Relaxed surfaces of KLaVWO6 (R-3)

Miller indices refer to the conventional cell with roughly a = 5.6 Å, c = 27.4 Å. A slab's termination, or an adsorbate's site, needn't be the most stable one. Unless it was free, the lattice is the bulk crystal's, which may come from another functional.

A (10-11) slab (12 K, 12 La, 72 O, 12 V and 12 W atoms), relaxed in r2SCAN with the first 46 atoms held:
120
Lattice="9.6264 0 0 -3.2525 10.7143 0 0 0 29.7498" pbc="T T F"
O 4.064 1.142 12.331
O 2.437 6.499 12.331
K 3.077 3.863 12.387
K 1.451 9.22 12.387
O 8.719 1.257 12.591
O 7.093 6.614 12.591
W 6.378 4.866 13.003
W 4.752 10.223 13.003
O 5.663 3.118 13.415
O 4.037 8.475 13.415
K 1.678 0.513 13.619
K 0.052 5.87 13.619
O 0.692 3.233 13.676
O -0.934 8.59 13.676
O 6.466 0.426 13.764
O 4.84 5.783 13.764
V 4.771 1.458 14.189
V 3.145 6.815 14.189
O 3.19 2.544 14.775
La 8.142 2.478 14.827
O 7.143 4.863 14.79
La 6.516 7.835 14.827
O 1.563 7.901 14.775
O 5.517 10.22 14.79
O 2.418 5.082 14.926
O 0.791 10.439 14.926
W 1.566 3.404 15.389
W -0.061 8.761 15.389
O 0.714 1.726 15.852
O -0.913 7.084 15.852
O 5.615 1.945 15.988
O -0.058 4.264 16.003
La 4.616 4.331 15.951
O 3.988 7.303 15.988
O -1.685 9.621 16.003
La 2.989 9.688 15.951
V 7.986 5.351 16.589
V 6.36 10.708 16.589
O 7.917 1.026 17.014
O 6.291 6.383 17.014
O 2.439 3.575 17.102
O 0.813 8.933 17.102
K 3.079 0.939 17.159
K 1.453 6.296 17.159
O 7.095 3.69 17.363
O 5.468 9.048 17.363
O -0.81 2.818 7.044
O -2.436 8.175 7.044
O 7.16 0.488 8.262
W 7.829 2.167 8.317
O 5.535 5.845 8.262
W 6.203 7.524 8.317
K 1.574 3.405 8.505
K -0.052 8.762 8.505
O 2.164 0.715 8.956
O 0.538 6.072 8.956
O 6.633 3.377 9.22
O 5.007 8.735 9.219
V 4.825 4.371 9.492
V 3.199 9.729 9.492
O 4.778 0.063 9.932
O 3.152 5.42 9.932
O 8.805 2.286 9.966
O 7.179 7.644 9.966
O 4.022 2.628 10.079
O 2.396 7.985 10.079
La 0.182 0.02 10.174
La -1.444 5.377 10.174
W 3.18 0.945 10.508
W 1.554 6.302 10.508
O 0.729 4.615 11.083
O -0.897 9.972 11.083
O 1.586 1.809 11.249
O 5.573 4.922 11.226
O -0.04 7.167 11.249
O 3.946 10.279 11.226
La 6.157 1.879 11.302
La 4.531 7.236 11.302
V 0.001 2.907 11.834
V -1.626 8.264 11.834
O 7.909 3.927 12.242
O 6.282 9.284 12.241
W 6.374 1.94 17.744
W 4.748 7.297 17.744
O 5.66 0.196 18.14
O 4.034 5.553 18.14
K 0.068 2.971 18.377
K -1.558 8.328 18.377
O 0.65 0.305 18.543
O -0.976 5.662 18.543
O 4.866 2.845 18.565
O 3.24 8.202 18.565
V 3.164 3.901 18.999
V 1.538 9.258 18.999
O 7.268 1.917 19.509
O 5.642 7.274 19.509
O 1.503 4.945 19.568
La 6.432 4.886 19.558
La 4.806 10.243 19.558
O -0.123 10.302 19.568
O 2.339 2.19 19.729
O 0.713 7.547 19.729
W 1.62 0.53 20.263
W -0.006 5.888 20.263
O 4.233 4.631 20.642
O 2.607 9.988 20.642
La 4.804 1.294 20.792
O -0.984 4.179 20.812
La 3.178 6.651 20.792
O -2.611 9.535 20.812
O -0.07 1.331 20.984
O -1.695 6.689 20.984
V 8.052 2.455 21.179
V 6.426 7.811 21.179
O 2.635 0.707 21.853
O 1.009 6.064 21.853
O 6.555 2.259 22.073
K 1.616 3.396 22.108
O 4.93 7.615 22.073
K -0.01 8.754 22.109

A (10-11) slab (12 K, 12 La, 72 O, 12 V and 12 W atoms), relaxed in r2SCAN with the first 48 atoms held:
120
Lattice="9.6264 0 0 -3.2525 10.7143 0 0 0 29.9538" pbc="T T F"
O 7.915 3.95 12.446
O 6.289 9.307 12.446
O 4.064 1.142 12.535
O 2.437 6.499 12.535
K 3.077 3.863 12.591
K 1.451 9.22 12.591
O 8.719 1.257 12.795
O 7.093 6.614 12.795
W 6.378 4.866 13.207
W 4.752 10.223 13.207
O 5.663 3.118 13.619
O 4.037 8.475 13.619
K 1.678 0.513 13.824
K 0.052 5.87 13.824
O 0.692 3.233 13.88
O -0.934 8.59 13.88
O 6.466 0.426 13.968
O 4.84 5.783 13.968
V 4.771 1.458 14.393
V 3.145 6.815 14.393
O 3.19 2.544 14.979
La 8.142 2.478 15.031
O 7.143 4.863 14.994
La 6.516 7.835 15.031
O 1.563 7.901 14.979
O 5.517 10.22 14.994
O 2.418 5.082 15.13
O 0.791 10.439 15.13
W 1.566 3.404 15.593
W -0.061 8.761 15.593
O 0.714 1.726 16.056
O -0.913 7.084 16.056
O 5.615 1.945 16.192
O -0.058 4.264 16.207
La 4.616 4.331 16.155
O 3.988 7.303 16.192
O -1.685 9.621 16.207
La 2.989 9.688 16.155
V 7.986 5.351 16.793
V 6.36 10.708 16.793
O 7.917 1.026 17.218
O 6.291 6.383 17.218
O 2.439 3.575 17.306
O 0.813 8.933 17.306
K 3.079 0.939 17.363
K 1.453 6.296 17.363
O 7.095 3.69 17.567
O 5.468 9.048 17.567
O -0.734 2.764 7.231
K 2.69 6.762 7.626
O 4.976 5.708 7.939
O -1.987 6.556 8.119
O 7.304 0.458 8.543
W 7.867 2.18 8.508
W 5.99 7.081 8.593
K 1.62 3.322 8.851
K -0.226 8.673 8.948
O 4.617 8.35 9.041
O 0.69 6.01 9.126
O 2.202 0.679 9.159
O 6.669 3.44 9.354
V 4.883 4.513 9.626
V 3.203 9.681 9.683
O 3.199 5.491 10.144
O 4.832 0.1 10.155
O 8.808 2.323 10.172
O 6.895 7.913 10.196
O 4.048 2.654 10.26
La -1.419 5.416 10.264
O 2.288 8.011 10.274
La 0.212 0 10.386
W 3.216 0.964 10.717
W 1.572 6.291 10.774
O 0.772 4.609 11.307
O -0.873 9.981 11.295
O 1.591 1.813 11.424
O -0.091 7.149 11.392
O 4.018 10.228 11.384
La 6.171 1.944 11.469
O 5.549 4.823 11.472
La 4.616 7.244 11.498
V -0.004 2.92 12.037
V -1.66 8.266 12.013
W 6.367 1.934 17.957
W 4.743 7.289 17.951
O 5.662 0.181 18.326
O 4.044 5.511 18.282
K 0.043 2.967 18.576
K -1.55 8.323 18.586
O 0.692 0.335 18.708
O -1.012 5.659 18.734
O 3.212 8.157 18.736
O 4.871 2.827 18.8
V 3.126 3.866 19.242
V 1.54 9.241 19.196
O 7.259 1.901 19.705
O 1.446 4.933 19.712
La 6.464 4.912 19.731
O 5.611 7.298 19.712
La 4.84 10.232 19.743
O -0.102 10.316 19.772
O 2.341 2.236 19.867
O 0.705 7.526 19.94
W 1.631 0.498 20.454
W -0.003 5.898 20.474
O 4.057 4.63 20.744
O 2.711 9.915 20.795
O -2.616 9.555 20.943
O -1.029 4.14 20.976
La 4.831 1.157 21.057
O -0.094 1.312 21.146
O -1.748 6.594 21.142
La 3.129 6.779 21.064
V 8.047 2.43 21.361
V 6.491 7.818 21.394
O 2.585 0.851 21.998
O 0.996 5.944 22.028
O 4.944 7.569 22.245
O 6.563 2.204 22.268
K 1.611 3.372 22.348

A (10-14) slab (8 K, 8 La, 48 O, 8 V and 8 W atoms, net moment 0.5 μB), relaxed in r2SCAN with the first 32 atoms held:
80
Lattice="5.596 0 0 0.0002 11.1403 0 0 0 29.6901" pbc="T T F"
O 0.08 5.757 11.898
O 4.078 1.322 13.739
O 4.232 7.045 13.713
O 4.339 9.806 13.69
W 0.007 0.121 13.833
V 2.798 2.917 13.824
W 0.007 5.691 13.833
O 1.278 7.154 13.814
V 2.812 8.466 13.842
O 4.332 4.229 13.852
O 1.532 10.061 13.927
O 1.271 1.576 13.976
O 1.378 4.338 13.953
La 0.004 3.057 15.714
K 2.805 5.791 15.747
O 5.434 0.208 15.769
O 2.976 2.85 15.844
O 5.53 5.626 15.768
O 2.88 8.572 15.845
La 2.81 0.001 15.899
K 0.009 8.407 15.866
O 1.542 1.482 17.637
O 1.282 4.137 17.686
O 1.435 9.86 17.66
V 0.016 0.141 17.789
W 2.807 2.937 17.78
V 0.002 5.732 17.771
O 1.535 7.044 17.799
W 2.807 8.507 17.78
O 4.078 9.969 17.761
O 4.332 1.736 17.874
O 4.178 7.153 17.9
K 2.783 0.141 7.729
K 0.004 2.829 7.829
O 5.218 6.024 7.822
O 5.508 10.743 7.832
O 2.865 3.149 7.88
O 2.963 8.34 8.009
La 5.503 8.568 8.141
La 3.015 5.658 8.21
O 1.453 1.51 9.729
V 0.008 0.118 9.815
O 4.11 1.482 9.833
W 2.777 2.892 9.772
O 1.463 4.317 9.767
O 1.38 7.149 9.836
O 4.138 4.306 9.874
V 0.012 5.688 9.9
O 1.414 9.838 9.899
W 2.774 8.496 9.96
O 4.203 7.156 10.071
O 4.207 9.816 10.097
La 2.795 0.294 11.737
O 2.727 2.751 11.763
K 5.586 2.976 11.762
O 0.17 0.129 11.895
K 2.801 5.558 11.937
O 2.654 8.536 11.875
La 5.587 8.316 11.986
O 4.059 4.398 17.945
O 2.612 2.985 19.715
O 0.163 5.704 19.735
O 2.767 8.455 19.736
K 0.013 8.59 19.727
K 2.814 0.11 19.834
O 0.069 0.186 19.789
La 2.851 5.891 19.762
La 5.582 2.877 20.017
O 4.227 4.406 21.472
W 0.022 0.1 21.604
O 4.296 1.595 21.642
W 0.052 5.803 21.56
V 2.773 2.929 21.668
O 1.308 4.37 21.741
O 4.239 7.044 21.673
V 2.805 8.571 21.714
O 1.281 1.565 21.774
O 1.409 7.062 21.755
O 1.353 9.997 21.862
O 4.252 10.019 21.851

A (0001) slab (8 K, 8 La, 48 O, 8 V and 8 W atoms), relaxed in r2SCAN with the first 40 atoms held:
80
Lattice="5.596 0 0 0.0036 9.6964 0 0 0 32.7957" pbc="T T F"
O 0.08 1.682 12.476
O 4.231 3.908 12.481
O 1.278 4.054 12.451
O 2.88 6.53 12.476
O 1.435 8.756 12.481
O 4.078 8.902 12.451
K 2.805 1.603 12.622
K 0.009 6.451 12.622
W 0.007 3.22 13.653
W 2.806 8.068 13.653
K 2.804 4.836 14.683
K 0.008 9.684 14.683
O 1.378 2.532 14.824
O 5.529 4.757 14.829
O 4.178 7.38 14.824
O 2.733 9.605 14.829
O 4.331 2.386 14.854
O 1.535 7.234 14.854
V 2.797 1.601 15.906
V 5.597 6.449 15.906
La 0.003 3.221 16.889
La 2.803 8.069 16.889
O 1.271 0.947 17.086
O 2.976 3.207 17.134
O 4.071 5.795 17.086
O 0.179 8.055 17.134
O 4.078 0.606 17.155
O 1.281 5.454 17.155
W 2.806 4.833 18.187
W 0.01 9.681 18.187
O 5.433 1.611 19.241
O 4.331 4.213 19.22
O 2.637 6.46 19.241
O 1.535 9.061 19.22
O 1.542 3.872 19.289
O 4.342 8.72 19.289
La 2.81 1.597 19.485
La 0.013 6.445 19.485
V 0.015 3.218 20.468
V 2.815 8.066 20.468
O 3.234 0.045 8.047
O 3.923 2.749 8.021
O 0.438 4.893 8.047
O 1.126 7.597 8.02
O 1.236 2.004 8.053
O 4.036 6.852 8.053
La 2.805 4.835 8.183
La 0.009 9.683 8.183
W 2.806 1.606 8.97
W 0.01 6.454 8.97
O 4.362 1.079 10.135
O 2.505 3.22 10.137
O 1.566 5.927 10.135
O 5.305 8.069 10.137
O 1.577 0.533 10.154
O 4.376 5.381 10.154
La 0.01 3.221 10.402
La 2.81 8.069 10.402
V 2.806 4.84 11.421
V 0.01 9.688 11.421
O 2.867 0.061 21.548
O 4.088 2.421 21.525
O 0.07 4.909 21.548
O 1.291 7.269 21.525
O 1.439 2.3 21.555
K 2.81 4.832 21.563
O 4.239 7.148 21.555
K 0.014 9.68 21.563
W 2.804 1.602 22.743
W 0.008 6.45 22.743
K 0.01 3.221 23.774
K 2.81 8.069 23.774
O 1.488 0.791 23.887
O 4.175 0.853 23.866
O 2.781 3.167 23.859
O 4.288 5.639 23.887
O 1.379 5.701 23.866
O 5.58 8.015 23.859
V 2.811 4.838 24.597
V 0.014 9.686 24.597

A (10-17) slab (16 K, 16 La, 96 O, 16 V and 16 W atoms), relaxed in r2SCAN with the first 54 atoms held:
160
Lattice="11.1971 0 0 -2.8007 14.4917 0 0 0 27.6525" pbc="T T F"
O 1.467 6.391 11.684
O 7.065 6.391 11.684
V 2.796 4.877 11.981
V 8.395 4.877 11.981
O 4.243 3.489 12.216
O 9.842 3.489 12.216
La 0.001 10.887 12.215
La 5.599 10.887 12.215
O 1.297 3.589 12.328
O 6.896 3.589 12.328
O 3.027 10.713 12.416
O 8.625 10.713 12.416
W 0.003 2.203 12.725
W 5.601 2.203 12.725
O -0.224 8.185 13.035
O 5.375 8.185 13.035
O 4.306 0.818 13.122
O 9.905 0.818 13.122
O 1.361 0.918 13.234
O 6.959 0.918 13.234
La 2.802 8.012 13.236
La 8.401 8.012 13.236
V 0.007 14.021 13.469
V 5.605 14.021 13.469
O 1.337 12.507 13.767
O 6.935 12.507 13.767
K 0.003 5.369 13.944
K 5.602 5.369 13.944
O 2.893 5.522 13.886
O 8.491 5.522 13.886
O -1.473 12.747 14.021
O 4.125 12.747 14.021
W 2.802 11.339 14.242
W 8.4 11.339 14.242
K 2.802 2.817 14.539
K 8.401 2.817 14.539
O 1.478 9.931 14.462
O 7.076 9.931 14.462
O -0.087 2.665 14.598
O 5.511 2.665 14.598
O -1.332 10.171 14.716
O 4.267 10.171 14.716
V -0.002 8.656 15.014
V 5.596 8.656 15.014
La 0.003 0.175 15.247
La 5.602 0.175 15.247
O 1.445 7.268 15.249
O 7.043 7.268 15.249
O 3.029 0.001 15.449
O 8.628 0.001 15.449
O 4.097 7.369 15.361
O 9.696 7.369 15.361
W 2.803 5.983 15.758
W 8.401 5.983 15.758
O 2.656 5.326 7.408
O 8.255 5.326 7.407
K 2.776 12.198 7.793
K 8.374 12.198 7.793
O 0.067 12.229 7.9
O 5.666 12.229 7.9
O 1.316 2.549 8.182
O 6.915 2.549 8.181
W 2.652 3.756 8.268
W 8.251 3.757 8.268
K -0.08 9.715 8.421
K 5.519 9.715 8.421
O 4.26 2.855 8.724
O 9.858 2.855 8.724
O 2.678 9.31 8.682
O 8.277 9.31 8.682
V -0.048 1.149 8.993
V 5.552 1.149 8.993
O -1.428 14.168 9.203
O 4.17 14.168 9.203
La 2.649 7.195 9.278
La 8.248 7.195 9.278
O 1.327 14.241 9.282
O 6.926 14.24 9.282
O 0.193 6.914 9.4
O 5.792 6.914 9.4
W -0.049 12.986 9.53
W 5.549 12.986 9.53
O 2.703 4.492 10.007
O 8.302 4.492 10.007
O -1.292 11.484 10.099
O 4.307 11.484 10.099
O 1.404 11.529 10.192
O 7.002 11.529 10.192
La -0.036 4.25 10.303
La 5.563 4.25 10.303
V 2.75 10.251 10.39
V 8.349 10.251 10.39
O 0.108 1.775 10.841
O 5.707 1.775 10.841
O -1.493 8.733 10.81
O 4.106 8.733 10.81
K 2.813 1.507 10.89
K 8.411 1.507 10.89
O 1.305 8.932 11.006
O 6.904 8.932 11.006
W -0.032 7.559 11.217
W 5.566 7.559 11.217
O 4.263 6.166 11.487
O 9.862 6.166 11.487
O -0.059 13.297 11.549
O 5.539 13.297 11.549
K 2.792 13.483 11.477
K 8.39 13.483 11.477
O 2.578 11.993 16.09
O 8.176 11.993 16.091
O 1.49 4.635 16.23
O 7.089 4.635 16.23
O 4.141 4.735 16.313
O 9.74 4.735 16.313
La 0.037 11.965 16.281
La 5.635 11.965 16.281
V -0.029 3.328 16.509
V 5.57 3.328 16.509
O 1.239 1.709 16.763
O 6.838 1.709 16.763
O 0.105 9.231 16.916
K 2.822 9.219 16.887
O 5.703 9.231 16.916
K 8.42 9.219 16.887
O 4.107 2.029 16.987
O 9.706 2.029 16.987
W 2.842 0.631 17.338
W 8.441 0.631 17.338
O 2.712 6.615 17.615
O 8.311 6.614 17.615
K -0.022 6.48 17.722
K 5.576 6.479 17.723
O -1.26 13.705 17.657
O 4.339 13.705 17.657
O 1.559 13.946 17.816
O 7.157 13.946 17.816
V 2.831 12.341 18.027
V 8.429 12.341 18.027
La 2.653 4.022 18.417
La 8.252 4.022 18.417
O -1.321 11.014 18.354
O 4.277 11.014 18.354
O 1.309 11.103 18.442
O 6.908 11.103 18.441
O 0.254 3.566 18.594
O 5.854 3.566 18.594
W 0.031 9.691 18.663
W 5.629 9.691 18.663
La 0.123 1.363 18.895
La 5.722 1.363 18.895
O 2.532 1.567 19.096
O 8.132 1.566 19.096
O -1.31 8.453 19.24
O 4.288 8.453 19.24
O 1.336 8.504 19.349
O 6.934 8.504 19.349
V 2.805 7.301 19.38
V 8.404 7.301 19.38
O 2.833 5.673 20.054
O 8.432 5.673 20.054

A (11-20) slab (8 K, 8 La, 48 O, 8 V and 8 W atoms), relaxed in r2SCAN:
80
Lattice="9.6264 0 0 -3.2506 9.1353 0 0 0 26.7767" pbc="T T F"
O 2.354 3.524 7.822
O 0.617 0.956 7.935
O 4.197 5.771 7.964
O -1.142 5.254 8.348
K 3.23 1.231 8.935
La 0.251 3.522 8.939
W 3.228 4.624 9.012
K 3.004 7.959 8.968
O 4.89 3.478 9.075
O 1.592 5.675 9.119
La 6.292 5.687 9.229
V -0.162 6.667 9.34
W 0.055 0.102 9.391
O -1.812 7.863 9.372
O 8.134 1.272 9.483
V 6.416 2.369 9.467
O 5.331 7.829 10.049
O 2.231 3.373 10.402
O 7.352 3.698 10.461
O 0.73 8.09 10.51
O 5.649 1.105 10.599
O 4.005 5.527 10.575
O 0.731 0.897 10.895
O -0.663 5.836 11.017
V 4.732 6.852 11.882
O 3.151 8.047 11.912
W 1.523 9.074 11.925
O 3.211 1.056 11.98
V 1.656 2.306 12.032
K 4.621 3.395 11.972
K 1.766 5.683 11.965
O 6.524 5.851 12.005
La 7.806 1.1 12.072
O -0.112 3.318 12.109
W -1.596 4.562 12.066
La -1.467 8.007 12.091
O 5.731 8.266 13.054
O 7.065 3.365 13.19
O 0.657 7.918 13.227
O 5.635 1.039 13.293
O 2.371 3.526 13.485
O 0.941 1.2 13.588
O 4.099 5.783 13.551
O -0.976 5.435 13.725
W 9.602 0.004 14.712
O 8.119 1.248 14.669
V 6.35 2.259 14.746
La 0.2 3.466 14.706
La 6.223 5.694 14.687
K 3.385 1.17 14.806
O 4.795 3.509 14.798
O -1.769 7.85 14.773
K 2.989 8.017 14.813
W 3.233 4.626 14.853
O 1.604 5.654 14.866
V 0.024 6.849 14.896
O 5.418 7.865 15.762
O 7.275 3.668 15.884
O 2.357 3.46 16.179
O 0.75 8.174 16.203
O 0.655 0.867 16.318
O 4.026 5.611 16.268
O 5.776 1.192 16.376
O -0.575 5.871 16.729
V 1.59 2.196 17.312
O -0.128 3.293 17.296
W 7.951 4.463 17.388
O 6.567 5.838 17.406
V 4.918 7.033 17.438
La -1.536 8.014 17.549
O 3.117 1.087 17.703
O 3.163 8.026 17.659
La 7.755 1.043 17.838
K 4.777 3.334 17.844
K 1.752 5.742 17.81
W 1.528 9.077 17.766
O 5.898 8.446 18.43
O 7.39 3.611 18.844
O 0.559 7.929 18.814
O 5.653 1.041 18.956

A (10-10) slab (16 K, 16 La, 96 O, 16 V and 16 W atoms), relaxed in r2SCAN:
160
Lattice="5.596 0 0 -0.0065 27.2082 0 0 0 30.1868" pbc="T T F"
K 0.001 23.678 7.461
O 2.906 24.28 7.808
O 2.991 8.376 8.179
O 2.622 1.161 8.419
O 1.54 21.843 8.498
O 4.086 21.793 8.627
K 2.786 5.746 9.105
W 2.785 23.028 9.147
La 2.817 19.939 9.401
La 2.96 26.225 9.401
O 0.453 19.252 9.508
W 2.617 9.225 9.648
V 2.784 2.361 9.653
O 0.045 5.922 9.698
V 2.829 15.979 9.722
O 5.23 26.657 9.677
O 1.173 10.305 9.785
O 4.203 17.213 9.956
O 1.424 24.137 10.016
O 4.283 3.401 10.081
O 1.295 3.326 10.212
O 4.108 24.071 10.186
O 1.361 16.868 10.476
O 4.132 9.785 10.717
K 5.59 21.806 10.834
W 5.591 18.184 10.91
O 2.684 21.583 10.866
W 5.565 4.56 11.018
K 0.018 14.571 11.02
O 2.932 14.614 10.958
V -0.004 25.078 11.009
O 3.004 1.164 11.134
O 2.451 7.988 11.098
La 5.582 1.204 11.151
V 0.001 11.189 11.185
La 5.546 7.705 11.268
O 4.211 19.337 11.597
O 4.195 5.678 11.814
O 1.464 12.402 11.836
O 1.451 26.245 11.772
O 1.299 5.579 11.945
O 4.148 12.284 11.994
O 1.37 19.064 12.035
O 4.258 26.157 12.104
K 2.805 23.733 12.534
O 5.474 3.344 12.562
W 2.796 13.526 12.609
O 5.258 17.108 12.595
V 2.828 20.463 12.583
La 2.767 16.908 12.745
O 0.107 23.889 12.678
W 2.794 0.012 12.755
K 2.779 3.515 12.755
V 2.744 6.718 12.758
O 0.299 10.071 12.757
La 2.85 10.31 12.932
O 1.478 14.829 13.263
O 1.358 1.133 13.391
O 4.11 14.706 13.374
O 4.299 21.558 13.356
O 4.172 8.049 13.461
O 1.355 21.482 13.486
O 4.14 1.069 13.669
O 1.378 7.847 13.682
La 0.013 19.456 14.135
O 2.705 12.441 14.227
V 5.552 15.846 14.188
O 3.019 19.225 14.191
W 0.011 22.687 14.182
V 0 2.319 14.295
K 0.008 12.591 14.333
La 0.004 25.889 14.285
O 2.599 26.148 14.316
K 5.577 5.522 14.361
W 0.017 9.012 14.376
O 2.881 5.703 14.465
O 1.346 17.201 14.891
O 4.259 23.889 14.924
O 4.252 10.245 15.048
O 1.488 3.384 15.134
O 4.144 16.974 15.14
O 1.312 23.835 15.052
O 4.136 3.33 15.263
O 1.454 10.018 15.296
O 5.515 21.516 15.722
W 2.783 18.206 15.811
K 2.819 21.697 15.826
O 0.201 1.071 15.871
La 2.796 1.33 15.901
K 2.792 14.628 15.855
V 2.8 24.899 15.891
W 2.789 4.531 16.005
O 5.376 7.994 15.997
V 2.843 11.373 16
O 0.095 14.777 15.961
La 2.787 7.762 16.052
O 1.422 19.372 16.506
O 4.256 26.149 16.518
O 1.445 5.737 16.701
O 4.224 19.17 16.727
O 4.097 5.66 16.831
O 4.286 12.513 16.814
O 1.442 26.086 16.796
O 1.322 12.39 16.924
La 5.546 16.909 17.256
W 0.012 -0.002 17.431
La 0.033 10.31 17.442
O 2.501 17.148 17.431
V 0.056 20.5 17.429
K 0.021 23.704 17.432
O 2.692 3.33 17.508
V 5.568 6.755 17.604
O 3.138 10.111 17.593
W 0.004 13.693 17.579
O 2.922 23.875 17.625
K 5.59 3.486 17.652
O 4.137 1.061 18.083
O 1.429 8.155 18.152
O 4.248 14.935 18.194
O 1.502 21.639 18.242
O 1.348 0.974 18.415
O 1.336 14.817 18.351
O 4.201 21.541 18.374
O 4.184 7.881 18.589
La 2.85 19.514 18.919
V 2.799 16.029 19.003
La 2.813 26.015 19.036
O 0.348 19.231 19.089
O 5.392 26.055 19.052
V 2.804 2.141 19.178
K 2.782 12.648 19.168
O 5.464 12.605 19.23
W 2.831 22.658 19.17
O 0.116 5.636 19.321
W 2.805 9.034 19.277
K 2.806 5.413 19.353
O 4.264 17.434 19.471
O 1.439 10.351 19.712
O 4.288 3.148 20.001
O 1.505 23.893 19.975
O 4.113 23.818 20.106
O 1.375 3.082 20.17
O 4.193 10.005 20.231
O 1.626 16.912 20.402
O 3.166 0.561 20.51
V 5.567 11.239 20.465
W 0.184 17.994 20.539
O 2.755 21.297 20.489
V 0.016 24.858 20.534
O 2.347 7.967 20.679
La 5.436 0.994 20.785
La 5.578 7.28 20.785
W 0.015 4.191 21.04
K 0.014 21.473 21.082
O 4.31 5.426 21.559
O 1.259 5.376 21.689
O 0.179 26.058 21.767
O 5.406 18.844 22.008
O 5.489 2.938 22.378
K 2.799 3.54 22.725

A (01-18) slab (8 K, 8 La, 48 O, 8 V and 8 W atoms), relaxed in r2SCAN:
80
Lattice="5.596 0 0 0.0069 15.7883 0 0 0 26.7037" pbc="T T F"
O 5.048 0.173 7.644
O 1.44 11.402 8.039
O 1.633 4.068 8.197
O 3.697 7.82 8.289
K 2.858 13.622 8.467
K 3 1.909 8.573
O 5.493 5.911 8.961
O 0.051 13.756 9.108
V 0.194 3.842 9.227
O 5.497 9.62 9.225
La 2.668 5.778 9.294
W 5.304 7.759 9.283
La 2.538 9.785 9.265
V 0.147 11.767 9.253
W 0.072 15.62 9.253
O 0.137 1.95 9.545
O 1.82 15.686 9.836
O 3.931 11.717 10.186
O 4.07 4.136 10.437
O 1.491 7.647 10.42
O 1.29 11.676 10.685
O 4.502 15.736 10.657
O 4.453 7.541 10.936
O 1.112 4.108 10.958
V 2.801 15.743 11.75
O 2.822 1.987 11.759
O 2.831 9.816 11.786
La 0.012 1.978 11.922
W 2.858 11.768 11.861
K 0.05 13.691 11.877
O 2.824 13.713 11.925
W 2.823 3.864 12.016
V 2.759 7.809 12.086
K 0.009 9.762 12.066
O 2.773 5.78 12.15
La 5.588 5.836 12.268
O 1.203 0.158 13.085
O 4.29 11.785 13.073
O 4.437 3.736 13.212
O 1.626 11.804 13.346
O 1.185 7.782 13.355
O 3.963 0.061 13.489
O 1.601 3.639 13.616
O 4.117 7.801 13.628
La 2.819 13.75 14.433
K 2.802 9.823 14.635
V 0.052 11.776 14.615
O 0.038 13.806 14.551
W 5.584 15.721 14.685
La 2.792 1.819 14.779
K 2.761 5.895 14.824
O 5.583 5.872 14.775
W 5.549 7.817 14.84
O 5.578 1.811 14.942
O 5.576 9.769 14.915
V 0.01 3.843 14.952
O 1.699 15.478 15.743
O 3.954 12.045 15.765
O 3.905 3.85 16.044
O 1.52 7.909 16.016
O 1.32 11.938 16.281
O 4.337 15.45 16.264
O 4.476 7.869 16.515
O 0.991 3.9 16.865
O 2.667 1.847 17.156
W 2.739 3.965 17.448
V 2.664 7.819 17.448
La 0.273 9.801 17.436
W 3.103 11.827 17.418
La 0.143 13.807 17.407
O 2.91 9.966 17.476
V 2.617 15.743 17.474
O 2.76 5.829 17.593
O 2.914 13.674 17.739
K 5.4 1.888 18.128
K 5.549 5.963 18.234
O 4.71 11.766 18.412
O 1.178 15.518 18.504
O 1.371 8.183 18.662
O 3.352 3.625 19.057
